Relaxed surfaces of BeOsPt7Si3 (R3m)

Miller indices refer to the conventional cell with roughly a = 7.9 Å, c = 9.7 Å. A slab's termination, or an adsorbate's site, needn't be the most stable one. Unless it was free, the lattice is the bulk crystal's, which may come from another functional.

A (01-12) slab (3 Be, 3 Os, 21 Pt and 9 Si atoms), relaxed in r2SCAN with the first 12 atoms held:
36
Lattice="5.6293 0 0 0 7.9304 0 0 0 24.457" pbc="T T F"
Pt 1.346 2.018 11.238
Be 0.001 3.965 11.185
Pt 1.346 5.912 11.238
Si 5.62 0 11.29
Pt 4.192 2.008 11.254
Pt 4.192 5.922 11.254
Os 1.341 0 13.247
Si 2.72 1.937 13.242
Pt 1.32 3.965 13.226
Pt 4.163 3.965 13.238
Si 2.72 5.993 13.242
Pt 4.189 0 13.271
Pt 1.386 1.939 7.258
Pt 4.241 1.976 7.318
Si 0.034 3.965 7.275
Pt 1.386 5.992 7.258
Pt 4.241 5.954 7.318
Be 5.574 0 7.383
Si 2.759 2.029 9.23
Os 1.384 3.965 9.243
Si 2.759 5.901 9.23
Pt 1.365 0 9.256
Pt 4.176 0 9.274
Pt 4.229 3.965 9.309
Be 5.594 0 15.198
Pt 1.306 1.981 15.224
Pt 4.149 1.964 15.237
Pt 1.306 5.949 15.224
Pt 4.149 5.967 15.237
Si 5.55 3.965 15.27
Pt 4.031 0 17.148
Pt 1.215 0 17.178
Pt 4.094 3.965 17.242
Si 2.627 2.014 17.256
Os 1.194 3.965 17.255
Si 2.627 5.917 17.256

A (01-12) slab (3 Be, 3 Os, 21 Pt and 9 Si atoms), relaxed in r2SCAN with the first 12 atoms held:
36
Lattice="5.6293 0 0 0 7.9304 0 0 0 24.4306" pbc="T T F"
Pt 1.45 0 11.185
Pt 4.292 0 11.197
Si 2.849 2.028 11.202
Os 1.471 3.965 11.206
Pt 4.318 3.965 11.231
Si 2.849 5.902 11.202
Be 0.088 3.965 13.14
Si 0.077 0 13.245
Pt 1.432 2.018 13.193
Pt 4.279 2.008 13.209
Pt 1.432 5.912 13.193
Pt 4.279 5.922 13.209
Os 1.379 0 7.225
Pt 4.365 0 7.227
Si 2.847 1.904 7.186
Si 2.847 6.026 7.186
Pt 1.482 3.965 7.25
Pt 4.221 3.965 7.309
Be 0.07 0 9.192
Pt 1.472 1.907 9.202
Pt 4.315 1.95 9.226
Si 0.13 3.965 9.238
Pt 1.472 6.024 9.202
Pt 4.315 5.98 9.226
Pt 1.387 3.965 15.149
Pt 4.206 3.965 15.138
Os 1.419 0 15.22
Pt 4.258 0 15.2
Si 2.787 1.935 15.22
Si 2.787 5.995 15.22
Be 0.046 0 17.074
Pt 4.234 1.974 17.145
Pt 4.234 5.956 17.145
Pt 1.383 1.998 17.187
Si 5.59 3.965 17.167
Pt 1.383 5.932 17.187

A (0001) slab (4 Be, 4 Os, 28 Pt and 12 Si atoms), relaxed in r2SCAN with the first 24 atoms held:
48
Lattice="7.9304 0 0 -3.9652 6.8679 0 0 0 25.8535" pbc="T T F"
Pt 2.018 1.165 10.477
Pt 5.912 1.165 10.477
Pt 3.965 4.538 10.477
Pt 0 4.579 10.465
Be 3.965 2.289 11.217
Si 0 2.237 11.308
Si -2.028 5.749 11.308
Si 2.028 5.749 11.308
Os 0 0 12.114
Pt 3.965 0.029 12.109
Pt 2.008 3.419 12.109
Pt 5.922 3.419 12.109
Pt 3.965 2.289 13.74
Pt 0 2.248 13.752
Pt -2.018 5.744 13.752
Pt 2.018 5.744 13.752
Be 0 0 14.491
Si -1.937 3.46 14.583
Si 1.937 3.46 14.583
Si 0 6.816 14.583
Pt 1.957 1.13 15.384
Pt 5.973 1.13 15.384
Os 0 4.579 15.389
Pt 3.965 4.608 15.384
Pt -1.912 3.475 7.287
Pt 1.912 3.475 7.287
Pt 0 6.786 7.287
Pt 0 0 7.393
Si 2.04 1.178 7.97
Si 5.89 1.178 7.97
Si 3.965 4.512 7.97
Be 0 4.579 8.1
Os 3.965 2.289 8.82
Pt 0 2.317 8.862
Pt -1.959 5.71 8.862
Pt 1.959 5.71 8.862
Pt 0 0 16.994
Pt 3.965 0.012 17.009
Pt 1.993 3.428 17.009
Pt 5.937 3.428 17.009
Be 0 4.579 17.691
Si 2.015 1.164 17.923
Si 5.915 1.164 17.923
Si 3.965 4.541 17.923
Pt 0 2.331 18.518
Pt -1.947 5.703 18.518
Pt 1.947 5.703 18.518
Os 3.965 2.289 18.688

A (10-11) slab (2 Be, 2 Os, 14 Pt and 6 Si atoms), relaxed in r2SCAN with the first 10 atoms held:
24
Lattice="5.6293 0 0 -0.0432 5.6291 0 0 0 25.6379" pbc="T T F"
Pt 1.346 4.251 11.35
Pt 1.363 1.404 11.368
Pt 4.206 1.412 11.376
Pt 4.192 4.255 11.368
Si -0.009 2.866 12.819
Si 2.72 5.616 12.819
Pt 1.346 1.408 14.214
Pt 4.192 1.426 14.219
Os 1.341 4.255 14.197
Pt 4.189 4.272 14.214
Si 0.099 2.912 7.535
Pt 1.454 1.354 8.604
Pt 4.25 1.41 8.579
Pt 4.224 4.323 8.584
Os 1.543 4.375 8.596
Be 0.025 0.001 9.922
Si 2.809 2.841 9.919
Be 5.617 0.011 15.614
Si 2.717 2.891 15.621
Pt 1.285 1.484 16.987
Pt 4.211 1.5 16.969
Pt 1.248 4.258 17.004
Pt 4.176 4.273 16.989
Si 2.769 0.085 18.097

A (11-20) slab (3 Be, 3 Os, 21 Pt and 9 Si atoms), relaxed in r2SCAN with the first 12 atoms held:
36
Lattice="5.6293 0 0 0.0863 7.991 0 0 0 24.3384" pbc="T T F"
Pt 1.394 0.006 11.175
Si 2.866 1.995 11.246
Pt 1.437 4.002 11.226
Pt 4.283 3.986 11.236
Si 2.909 5.99 11.155
Pt 4.326 7.981 11.165
Si 5.595 0.043 13.183
Pt 1.397 2.024 13.183
Os 4.245 1.999 13.183
Be 5.628 3.933 13.183
Pt 1.467 5.986 13.183
Pt 4.309 5.974 13.183
Pt 4.241 3.944 7.235
Pt 1.411 0.004 7.306
Pt 4.26 0.025 7.273
Si 2.804 1.966 7.261
Pt 1.485 4.003 7.285
Si 2.935 6.017 7.26
Pt 4.255 1.98 9.244
Si 5.633 4.048 9.206
Pt 1.44 6.024 9.23
Os 4.29 6.003 9.212
Be 5.672 7.932 9.204
Pt 1.385 1.988 9.256
Si 2.893 1.992 15.139
Pt 1.443 4.003 15.109
Pt 4.291 4.017 15.114
Pt 1.403 0.001 15.18
Si 2.871 5.978 15.192
Pt 4.322 7.935 15.201
Pt 1.374 2.026 17.05
Pt 4.245 2 17.112
Pt 1.432 5.996 17.149
Os 4.158 5.963 17.143
Be 5.656 7.917 17.086
Si 5.611 4.045 17.167

A (02-21) slab (4 Be, 4 Os, 28 Pt and 12 Si atoms), relaxed in r2SCAN with the first 24 atoms held:
48
Lattice="7.9304 0 0 -3.9652 6.9383 0 0 0 25.794" pbc="T T F"
Pt 3.965 2.291 10.432
Os 0 2.285 10.461
Pt -1.957 5.745 10.473
Pt 1.957 5.745 10.473
Be 0 4.53 11.245
Si 1.937 1.156 11.251
Si 5.993 1.156 11.251
Si 3.965 4.599 11.325
Pt -1.947 3.461 12.063
Pt 1.947 3.461 12.063
Pt 0 6.912 12.078
Pt 3.965 6.91 12.121
Pt 1.957 1.143 13.715
Pt 5.973 1.143 13.715
Pt 0 4.627 13.673
Os 3.965 4.622 13.703
Si 2.028 3.492 14.493
Si 5.902 3.492 14.493
Be 3.965 6.866 14.487
Si 0 6.935 14.567
Pt 0 2.31 15.32
Pt -2.018 5.797 15.304
Pt 2.018 5.797 15.304
Pt 3.965 2.308 15.362
Os 0 6.884 7.188
Pt 1.984 3.401 7.369
Pt 5.947 3.401 7.369
Pt 3.965 6.906 7.365
Si -1.933 5.739 7.939
Si 1.933 5.739 7.939
Be 3.965 2.226 8.014
Si 0 2.263 8.101
Pt 2.072 1.088 8.831
Pt 5.859 1.088 8.831
Pt 3.965 4.57 8.849
Pt 0 4.618 8.899
Pt 0 0.031 16.887
Pt 2.016 3.478 16.94
Pt 5.914 3.478 16.94
Os 3.965 0.025 16.957
Be 3.965 2.279 17.737
Si 0 2.318 17.764
Si -1.938 5.842 17.794
Si 1.938 5.842 17.794
Pt 3.965 4.679 18.39
Pt 1.983 1.209 18.475
Pt 5.947 1.209 18.475
Pt 0 4.593 18.476

A (01-15) slab (6 Be, 6 Os, 42 Pt and 18 Si atoms), relaxed in r2SCAN with the first 28 atoms held:
72
Lattice="7.9304 0 0 3.9652 11.9058 0 0 0 25.7197" pbc="T T F"
Os 3.965 3.328 10.973
Pt 7.93 3.355 10.961
Pt 5.983 9.3 10.968
Pt 9.878 9.3 10.968
Be 7.93 10.585 11.37
Si 3.965 10.559 11.472
Pt 2.008 0.011 11.917
Pt 5.922 0.011 11.917
Pt 3.965 5.94 11.93
Pt 7.93 5.976 11.907
Si 5.902 7.333 12.395
Si 9.958 7.333 12.395
Pt 7.93 8.657 12.85
Pt 2.018 2.697 12.857
Pt 5.912 2.697 12.857
Os 3.965 8.63 12.862
Be 3.965 3.982 13.259
Si 7.93 3.956 13.362
Pt 2.008 5.313 13.807
Pt 5.922 5.313 13.807
Pt 3.965 11.243 13.819
Pt 7.93 11.279 13.796
Si 1.937 0.73 14.285
Si 5.993 0.73 14.285
Pt 3.965 2.054 14.739
Pt 5.912 8 14.747
Pt 9.948 8 14.747
Os 7.93 2.027 14.751
Pt 5.877 10.704 7.323
Pt 9.985 10.703 7.322
Si 7.931 11.874 7.721
Be 7.93 0.063 7.851
Pt 1.984 1.385 8.211
Pt 5.947 1.385 8.209
Pt 7.93 7.245 8.245
Pt 3.965 7.353 8.326
Si 6.007 8.636 8.569
Si 9.855 8.635 8.566
Pt 1.935 4.004 9.079
Pt 5.995 4.004 9.078
Os 7.931 9.929 9.092
Pt 3.965 9.968 9.124
Si 3.966 5.242 9.521
Be 7.93 5.323 9.603
Pt 5.973 6.586 10.042
Pt 9.888 6.586 10.042
Pt 3.966 0.627 10.083
Pt 7.93 0.713 10.074
Si 2.035 2.05 10.508
Si 5.896 2.052 10.506
Be 3.965 9.265 15.151
Si 7.931 9.259 15.205
Pt 3.964 4.717 15.672
Pt 7.93 4.7 15.708
Pt 5.932 10.6 15.659
Pt 9.929 10.6 15.66
Si 5.98 6.055 16.254
Si 9.878 6.056 16.253
Pt 1.986 1.359 16.616
Pt 5.944 1.36 16.616
Pt 3.965 7.376 16.612
Os 7.93 7.424 16.677
Be 7.929 2.642 16.98
Si 3.965 2.663 17.181
Pt 1.965 3.953 17.438
Pt 5.964 3.954 17.439
Pt 7.93 9.935 17.544
Pt 3.965 9.954 17.473
Si 9.883 11.308 18.05
Si 5.977 11.306 18.051
Pt 7.93 0.672 18.358
Os 3.964 0.687 18.524

A (21-31) slab (5 Be, 5 Os, 35 Pt and 15 Si atoms), relaxed in r2SCAN with the first 22 atoms held:
60
Lattice="5.6293 0 0 0.1295 12.6253 0 0 0 26.8669" pbc="T T F"
Pt 1.397 0.676 11.548
Os 4.245 0.653 11.54
Pt 1.48 6.978 11.518
Pt 4.326 6.966 11.503
Be 5.628 2.489 12.148
Si 2.953 8.843 12.209
Pt 1.467 4.437 12.792
Pt 4.309 4.426 12.789
Pt 4.37 10.737 12.825
Pt 1.523 10.755 12.821
Si 2.866 0.04 13.378
Si 5.682 6.382 13.436
Pt 1.437 1.939 14.027
Pt 4.283 1.927 14.013
Os 4.331 8.239 14.05
Pt 1.483 8.263 14.058
Si 2.909 3.805 14.719
Be 5.714 10.075 14.657
Pt 1.48 5.717 15.331
Pt 4.326 5.698 15.335
Pt 1.553 12.024 15.302
Pt 4.395 12.013 15.298
Si 2.96 6.519 7.354
Pt 1.407 1.89 7.938
Pt 4.25 1.869 7.904
Pt 1.485 8.253 7.885
Pt 4.392 8.292 7.883
Si 5.617 3.764 8.403
Si 2.899 10.089 8.433
Pt 1.447 5.623 8.949
Pt 4.357 11.924 8.924
Os 4.332 5.654 8.994
Pt 1.526 11.957 8.967
Be 0.084 7.49 9.636
Si 2.864 1.202 9.695
Pt 1.481 9.483 10.334
Pt 4.345 9.49 10.328
Pt 1.432 3.181 10.355
Pt 4.263 3.171 10.352
Si 2.897 5.093 10.834
Si 5.728 11.436 10.897
Si 2.967 7.627 15.919
Si 5.632 1.31 15.995
Pt 1.44 3.204 16.533
Pt 1.529 9.522 16.495
Pt 4.374 9.534 16.502
Os 4.304 3.194 16.553
Be 0.057 5.127 17.147
Si 2.956 11.449 17.205
Pt 4.321 7.045 17.848
Pt 1.49 7.05 17.815
Pt 4.245 0.702 17.933
Pt 1.472 0.763 17.924
Si 2.928 2.691 18.418
Si 5.714 8.894 18.447
Pt 1.486 4.547 18.867
Pt 4.352 4.555 18.895
Pt 1.58 10.653 19.048
Os 4.229 10.669 18.999
Be 0.143 12.271 19.281

A (01-11) slab (6 Be, 6 Os, 42 Pt and 18 Si atoms), relaxed in r2SCAN with the first 28 atoms held:
72
Lattice="7.9304 0 0 -3.9652 11.9872 0 0 0 25.6624" pbc="T T F"
Pt 3.965 0.633 10.927
Pt -1.957 6.624 10.943
Pt 1.957 6.624 10.943
Pt 0 0.619 10.967
Be 0 5.245 11.357
Si 3.965 5.29 11.453
Pt 0 9.989 11.845
Pt 1.947 3.994 11.855
Pt 5.983 3.994 11.855
Os 3.965 9.976 11.871
Si -2.028 8.675 12.326
Si 2.028 8.675 12.326
Pt 1.957 1.316 12.819
Pt 5.973 1.316 12.819
Pt 0 7.313 12.803
Pt 3.965 7.299 12.843
Be 3.965 11.924 13.234
Si 0 11.969 13.329
Pt 0 4.681 13.721
Os 3.965 4.668 13.748
Pt -2.018 10.674 13.731
Pt 2.018 10.674 13.731
Si 2.028 3.367 14.203
Si 5.902 3.367 14.203
Pt 0 2.005 14.679
Pt 3.965 1.992 14.72
Pt -2.008 7.996 14.695
Pt 2.008 7.996 14.695
Pt 1.985 5.175 7.385
Pt 5.946 5.175 7.385
Si 0 3.892 7.724
Be 3.965 3.977 7.803
Pt 2.02 2.531 8.139
Pt 5.911 2.531 8.141
Os 0 8.61 8.091
Pt 3.965 8.58 8.254
Si -1.929 7.309 8.513
Si 1.93 7.309 8.512
Pt 0 5.976 9.142
Pt 3.966 5.954 9.1
Pt -1.966 11.915 9.1
Pt 1.965 11.915 9.099
Be 0 10.583 9.477
Si 3.965 10.589 9.564
Os 0.001 3.292 10.001
Pt 3.965 3.283 10.013
Pt -1.897 9.3 9.972
Pt 1.897 9.3 9.971
Si 1.936 1.966 10.45
Si 5.995 1.967 10.451
Be 3.964 6.618 15.103
Si 0 6.695 15.155
Pt 1.984 5.376 15.583
Pt 5.946 5.376 15.582
Pt 3.965 11.353 15.583
Os 0 11.342 15.652
Si -1.94 10.055 16.157
Si 1.94 10.054 16.156
Pt 2.02 2.712 16.547
Pt 5.911 2.712 16.548
Pt 3.966 8.721 16.476
Pt 0 8.666 16.619
Si 0 1.395 17.042
Be 3.965 1.358 17.008
Pt 1.98 0.122 17.408
Pt 5.951 0.122 17.407
Os -0.001 6.171 17.445
Pt 3.966 6.188 17.377
Si 1.958 4.837 17.944
Si 5.972 4.836 17.944
Pt 3.965 3.578 18.227
Pt 0 3.468 18.27

A (11-23) slab (5 Be, 5 Os, 35 Pt and 15 Si atoms), relaxed in r2SCAN with the first 24 atoms held:
60
Lattice="5.6293 0 0 -0.0432 12.5487 0 0 0 26.4472" pbc="T T F"
Si 2.72 7.589 11.019
Si 5.62 1.286 11.077
Pt 1.32 5.661 11.65
Pt 4.163 5.665 11.661
Pt 1.303 11.905 11.67
Pt 4.149 11.919 11.682
Be 5.588 10.042 12.24
Si 2.72 3.744 12.311
Os 1.341 1.909 12.932
Pt 1.303 8.213 12.91
Pt 4.149 8.209 12.928
Pt 4.189 1.917 12.955
Si 2.72 0.071 13.544
Si 5.577 6.317 13.602
Pt 1.303 4.387 14.195
Pt 4.149 4.402 14.207
Pt 1.277 10.692 14.175
Pt 4.12 10.696 14.186
Be 5.588 2.524 14.765
Si 2.677 8.775 14.836
Pt 1.303 0.695 15.435
Pt 4.149 0.691 15.453
Os 1.298 6.94 15.457
Pt 4.146 6.948 15.48
Si 2.717 6 7.438
Be 5.528 12.312 7.679
Os 1.215 4.328 7.921
Pt 1.381 10.671 7.886
Pt 4.258 4.344 7.954
Pt 4.146 10.64 7.954
Si 2.728 2.602 8.454
Si -0.003 8.852 8.566
Pt 1.367 0.732 9.083
Pt 4.143 0.731 9.098
Pt 1.315 6.9 9.09
Pt 4.18 6.965 9.084
Be 5.572 5.069 9.771
Si 2.721 11.313 9.784
Pt 1.346 3.204 10.395
Pt 4.182 3.169 10.433
Os 1.359 9.424 10.415
Pt 4.189 9.424 10.474
Si 2.678 5.115 16.125
Si 5.527 11.37 16.147
Pt 4.092 3.181 16.647
Pt 1.284 3.183 16.662
Pt 1.241 9.457 16.675
Pt 4.095 9.456 16.672
Be 5.533 7.507 17.285
Si 2.696 1.163 17.362
Pt 1.271 5.674 18.035
Pt 4.106 5.682 18.015
Pt 4.084 11.87 18.059
Os 1.175 11.978 18.085
Si 5.474 3.81 18.555
Si 2.574 10.091 18.587
Pt 1.188 8.184 19.05
Pt 4.062 8.215 19.013
Pt 1.27 1.938 19.109
Pt 4.13 1.909 19.091

A (10-10) slab (5 Be, 5 Os, 35 Pt and 15 Si atoms), relaxed in r2SCAN with the first 18 atoms held:
60
Lattice="7.9304 0 0 0 9.8247 0 0 0 25.856" pbc="T T F"
Si 3.965 3.29 11.716
Pt 3.965 5.734 11.728
Os 0 0.821 11.769
Pt 3.965 0.816 11.798
Be 0 3.198 11.769
Pt 0 5.722 11.769
Pt 1.957 4.091 12.899
Pt 5.973 4.091 12.899
Si 2.028 6.565 12.939
Si 5.902 6.565 12.939
Pt 2.018 9.009 12.934
Pt 5.912 9.009 12.934
Si 0 0.015 14.006
Pt 0 2.459 14.017
Pt 3.965 2.447 14.058
Pt 0 7.366 14.087
Os 3.965 7.37 14.058
Be 3.965 9.748 14.058
Pt 0 1.985 7.914
Si 1.994 3.303 8.362
Si 5.936 3.303 8.362
Pt 1.995 5.688 8.437
Pt 5.936 5.688 8.437
Pt 2.396 0.921 8.484
Pt 5.535 0.921 8.484
Pt 0 9.037 9.317
Os 3.965 4.038 9.436
Si 0 6.591 9.413
Be 3.965 6.436 9.455
Pt 3.965 8.847 9.54
Pt 0 4.105 9.578
Pt 1.973 7.365 10.613
Pt 5.958 7.365 10.613
Si 1.937 9.805 10.612
Si 5.994 9.805 10.612
Pt 1.957 2.483 10.699
Pt 5.974 2.483 10.699
Pt 2.008 0.82 15.177
Pt 5.923 0.82 15.177
Si 1.961 3.293 15.234
Si 5.97 3.293 15.234
Pt 1.97 5.73 15.213
Pt 5.96 5.73 15.213
Os 0 4.119 16.293
Be 0 6.531 16.286
Si 3.965 6.629 16.343
Pt 0 9.017 16.325
Pt 3.965 9.046 16.299
Pt 3.965 4.191 16.408
Pt 1.964 7.434 17.433
Pt 5.967 7.434 17.433
Si 2.017 0.02 17.546
Si 5.914 0.02 17.546
Pt 2.025 2.514 17.537
Pt 5.905 2.514 17.537
Be 3.965 3.001 18.356
Pt 0 5.794 18.403
Pt 0 0.951 18.479
Si 0 3.401 18.505
Os 3.965 0.766 18.632

A (12-32) slab (5 Be, 5 Os, 35 Pt and 15 Si atoms), relaxed in r2SCAN with the first 18 atoms held:
60
Lattice="7.9915 0 0 0.0608 9.725 0 0 0 25.8872" pbc="T T F"
Si 0.042 3.214 11.748
Be 3.933 3.208 11.741
Pt 3.971 0.842 11.771
Pt 7.967 0.784 11.812
Pt 4.017 5.636 11.78
Pt 8.013 5.678 11.751
Pt 2.039 4.029 12.898
Pt 6.001 4.045 12.92
Si 6.021 6.534 12.922
Pt 2.024 8.924 12.943
Os 6.041 8.911 12.925
Si 2.026 6.46 12.975
Pt 4.017 2.444 14.046
Si 4.099 9.705 14.044
Be 7.989 9.7 14.036
Pt 0.021 2.403 14.075
Pt 4.032 7.275 14.107
Pt 8.027 7.333 14.066
Os 5.945 5.606 8.294
Pt 1.022 1.15 8.4
Pt 3.703 1.685 8.363
Si 5.826 3.249 8.357
Si 1.933 3.329 8.385
Pt 6.267 0.905 8.505
Pt 1.911 5.646 8.454
Si 4.001 6.485 9.341
Pt 7.878 4.038 9.441
Be 7.912 6.37 9.443
Pt 4.069 8.903 9.444
Pt 7.967 8.699 9.497
Pt 3.964 4.081 9.584
Si 1.938 0.012 10.455
Os 1.977 2.412 10.588
Pt 5.995 7.163 10.587
Pt 2.03 7.299 10.627
Pt 5.954 2.448 10.721
Si 6.042 9.607 10.678
Pt 1.994 0.831 15.187
Pt 6.042 0.787 15.204
Si 1.976 3.333 15.233
Os 2.012 5.701 15.234
Pt 6.049 5.686 15.211
Si 6.052 3.232 15.256
Pt 4.036 4.083 16.263
Be 3.996 6.491 16.275
Pt 0.088 8.913 16.327
Pt 4.078 8.92 16.343
Si 0.105 6.513 16.44
Pt 7.998 4.134 16.465
Pt 6.043 7.356 17.427
Si 2.017 0.041 17.492
Os 6.017 2.449 17.503
Pt 2.135 7.354 17.494
Si 6.021 0.043 17.601
Pt 2.029 2.573 17.579
Be 7.98 3.029 18.392
Pt 4.084 5.69 18.388
Pt 3.972 0.894 18.541
Pt 0.067 0.84 18.551
Si 4.103 3.31 18.554
